Relaxed point defects in CeTbSe3 (R3c)

Each is one defect in a periodic cell, named by the atoms that it adds and removes. Nearby atoms may have rearranged, and its site needn't be the most stable one. Unless it was free, the lattice is the bulk crystal's, which may come from another functional.

One Tb vacancy (Ce14Se42Tb13, net moment 0.2 μB), relaxed in r2SCAN:
69
Lattice="3.6912 10.6556 -6.5116 -7.3824 8.5245 6.5116 7.3824 21.3111 6.5116" pbc="T T T"
Se 2.392 8.748 -1.681
Se 2.688 12.732 -1.682
Se -1.123 15.118 -1.726
Se 2.203 16.981 -1.68
Se 6.368 19.02 -1.703
Se 5.903 23.332 -1.702
Tb -0.046 21.367 -0.37
Tb 0.001 8.506 -0.348
Tb 3.673 14.923 -0.348
Tb 7.38 21.31 -0.349
Ce 3.689 10.655 0.038
Ce 0.023 4.202 0.329
Ce -0.064 17.055 0.328
Ce 3.687 23.444 0.319
Se -2.646 16.824 1.463
Se 1.187 19.462 1.512
Se -2.177 21.26 1.46
Se 8.876 27.599 1.513
Se 8.51 32.238 1.46
Se 1.147 6.625 1.603
Se -2.226 8.423 1.576
Se 1.062 10.481 1.552
Se -2.524 13.017 1.584
Se 1.471 14.87 1.603
Se 4.713 16.893 1.577
Se 5.17 21.201 1.56
Se 1.057 23.273 1.583
Se 4.888 25.828 1.577
Se 4.758 29.648 1.604
Tb -3.677 6.35 2.903
Tb 0 12.781 2.87
Tb 3.645 19.186 2.904
Tb 0.001 25.577 2.87
Tb 7.409 25.607 2.903
Tb 3.684 31.967 2.87
Ce -3.668 15.088 3.524
Ce -0.166 21.246 3.52
Ce 7.518 33.988 3.521
Ce -0.003 8.541 3.578
Ce 3.703 14.909 3.578
Ce 7.38 21.31 3.614
Ce 3.675 27.695 3.579
Se -4.686 8.367 4.774
Se -1.185 10.941 4.804
Se -5.154 12.776 4.786
Se -1.01 14.743 4.811
Se 2.529 17.303 4.833
Se -1.393 19.009 4.831
Se 5.896 19.053 4.774
Se 2.579 21.116 4.786
Se -1.193 23.72 4.811
Se 6.167 23.725 4.774
Se 2.187 25.471 4.804
Se 6.337 27.515 4.832
Se 2.487 30.103 4.809
Se 5.89 31.861 4.811
Se 2.682 33.914 4.804
Tb 3.661 23.374 6.141
Tb 3.763 36.239 6.144
Tb 0.011 17.059 6.164
Ce 3.727 19.231 6.841
Ce -0.005 25.569 6.831
Ce 3.694 31.966 6.83
Se 4.696 25.394 8.023
Se -2.229 16.99 8.064
Se -2.53 21.542 8.064
Se 1.46 23.379 8.095
Se 1.198 27.975 8.072
Se 1.008 31.803 8.072
